Relaxed structures from a DFT study of Al on Hf's site in HfO2 (Pca21)

They can include metastable forms, forms that only their symmetry keeps from distorting, and reference structures, such as a clean host or a free molecule. Many lattices were held, and may come from another functional. Learned potentials proposed many of the starting structures, and made any amorphous part.

A supercell with the defect (1 Al, 47 Hf and 96 O atoms, charge +1, net moment 2 μB), relaxed in HSE06:
144
Lattice="-5.2461 -10.0602 5.0588 -5.2461 5.0301 -10.1176 5.2461 -5.0301 -10.1176" pbc="T T T"
Hf -0.223 -1.173 -17.66
O -1.432 -4.815 -16.438
O -1.499 0.127 -16.38
O -3.212 -2.539 -15.888
O -0.824 -2.179 -15.798
Hf -2.448 -6.206 -15.175
Hf 0.162 -3.861 -15.179
Al -2.234 -1.054 -15.064
O -3.667 -0.253 -14.029
O -3.864 -5.26 -13.908
O -1.254 -4.808 -13.896
O -1.16 0.104 -13.909
O -4.537 -7.904 -13.355
O -1.919 -7.197 -13.371
O 0.643 -2.843 -13.372
O -1.932 -2.209 -13.434
O -4.494 -2.888 -13.345
Hf -2.776 1.144 -12.68
Hf -2.805 -8.892 -12.632
Hf -5.447 -6.247 -12.63
Hf -0.175 -6.214 -12.636
Hf -2.846 -3.982 -12.594
Hf 2.447 -3.867 -12.648
Hf -0.081 -1.123 -12.585
O -4.067 -10.247 -11.361
O -1.418 -9.873 -11.367
O -4.041 -5.237 -11.374
O 1.215 -5.211 -11.405
O -1.415 -4.873 -11.368
O 3.837 -4.83 -11.382
O -4.016 -0.188 -11.426
O -1.396 0.181 -11.391
O -3.327 -2.861 -10.859
O 1.906 -2.837 -10.88
O -5.947 -2.175 -10.85
O -0.717 -2.179 -10.865
O -3.329 -7.896 -10.825
O -5.957 -7.224 -10.841
O -0.697 -7.209 -10.831
O -3.322 2.165 -10.838
Hf -2.443 -11.234 -10.099
Hf -5.075 -8.886 -10.09
Hf 0.181 -8.886 -10.101
Hf -2.445 -6.225 -10.084
Hf 2.804 -6.199 -10.124
Hf -5.082 -3.853 -10.101
Hf 0.178 -3.852 -10.116
Hf -2.439 -1.176 -10.109
Hf -5.057 1.185 -10.13
O -3.838 -5.217 -8.85
O 1.416 -5.216 -8.894
O -1.213 -4.828 -8.853
O -3.84 -0.176 -8.875
O -6.461 0.196 -8.859
O -1.207 0.189 -8.857
O -3.796 -10.239 -8.825
O -1.185 -9.878 -8.833
O -6.461 -4.841 -8.844
O 4.036 -4.843 -8.827
O 0.72 -2.825 -8.363
O -1.917 -12.232 -8.298
O -4.535 -7.895 -8.292
O 0.737 -7.878 -8.293
O -7.142 -7.226 -8.326
O -1.909 -7.204 -8.306
O 3.348 -7.208 -8.349
O -4.542 -2.847 -8.319
O -7.16 -2.168 -8.312
O -1.92 -2.168 -8.316
O -4.561 2.178 -8.285
Hf -0.165 -11.227 -7.553
Hf -2.771 -8.872 -7.568
Hf 2.48 -8.882 -7.647
Hf -5.422 -6.201 -7.573
Hf -0.162 -6.174 -7.599
Hf -8.051 -3.853 -7.583
Hf -2.801 -3.856 -7.576
Hf 2.427 -3.885 -7.552
Hf -5.42 -1.173 -7.59
Hf -0.171 -1.176 -7.584
Hf -2.811 1.181 -7.585
O 1.076 -5.068 -6.439
O -4.018 -10.219 -6.292
O 1.22 -10.104 -6.306
O -1.417 -9.879 -6.298
O -9.283 -5.209 -6.318
O -4.058 -5.206 -6.318
O -1.47 -4.871 -6.319
O -6.671 -4.835 -6.316
O -4.044 -0.18 -6.339
O -1.426 0.194 -6.323
O -0.694 -12.215 -5.754
O -3.302 -7.874 -5.773
O -5.95 -7.193 -5.769
O -0.612 -7.211 -5.78
O -8.599 -2.822 -5.8
O -3.347 -2.846 -5.784
O 1.907 -2.816 -5.79
O -5.959 -2.153 -5.774
O -0.721 -2.184 -5.799
O -3.373 2.194 -5.774
Hf 0.186 -3.858 -5.07
Hf -2.451 -1.174 -5.062
Hf 0.171 -13.926 -5.042
Hf -2.456 -11.251 -5.028
Hf -5.068 -8.857 -5.027
Hf 0.121 -8.902 -4.99
Hf -7.704 -6.206 -5.047
Hf -2.443 -6.195 -5.038
Hf -5.076 -3.85 -5.048
O -3.827 -10.226 -3.783
O -1.214 -9.877 -3.778
O -9.085 -5.221 -3.783
O -3.809 -5.205 -3.793
O -1.155 -4.871 -3.797
O -6.455 -4.84 -3.784
O -3.857 -0.176 -3.811
O -1.218 0.179 -3.792
O -1.876 -7.227 -3.263
O -1.905 -2.18 -3.263
O -1.92 -12.238 -3.244
O -4.526 -7.863 -3.244
O -7.162 -7.202 -3.244
O -4.533 -2.855 -3.241
O 0.727 -2.896 -3.241
Hf -2.802 -8.881 -2.504
Hf -5.427 -6.194 -2.513
Hf -0.137 -6.219 -2.538
Hf -2.781 -3.853 -2.515
Hf -0.161 -1.191 -2.53
O -4.048 -10.23 -1.259
O -1.412 -9.88 -1.257
O -4.032 -5.214 -1.259
O -1.392 -4.848 -1.274
O -3.333 -7.883 -0.711
O -5.966 -7.206 -0.72
O -3.319 -2.862 -0.717
O -0.699 -2.171 -0.741
Hf -2.454 -11.231 0.012
Hf -5.084 -8.883 0.013
Hf -2.44 -6.205 -0.005
O -3.84 -10.255 1.273
O -3.818 -5.22 1.271
O -4.547 -7.88 1.813
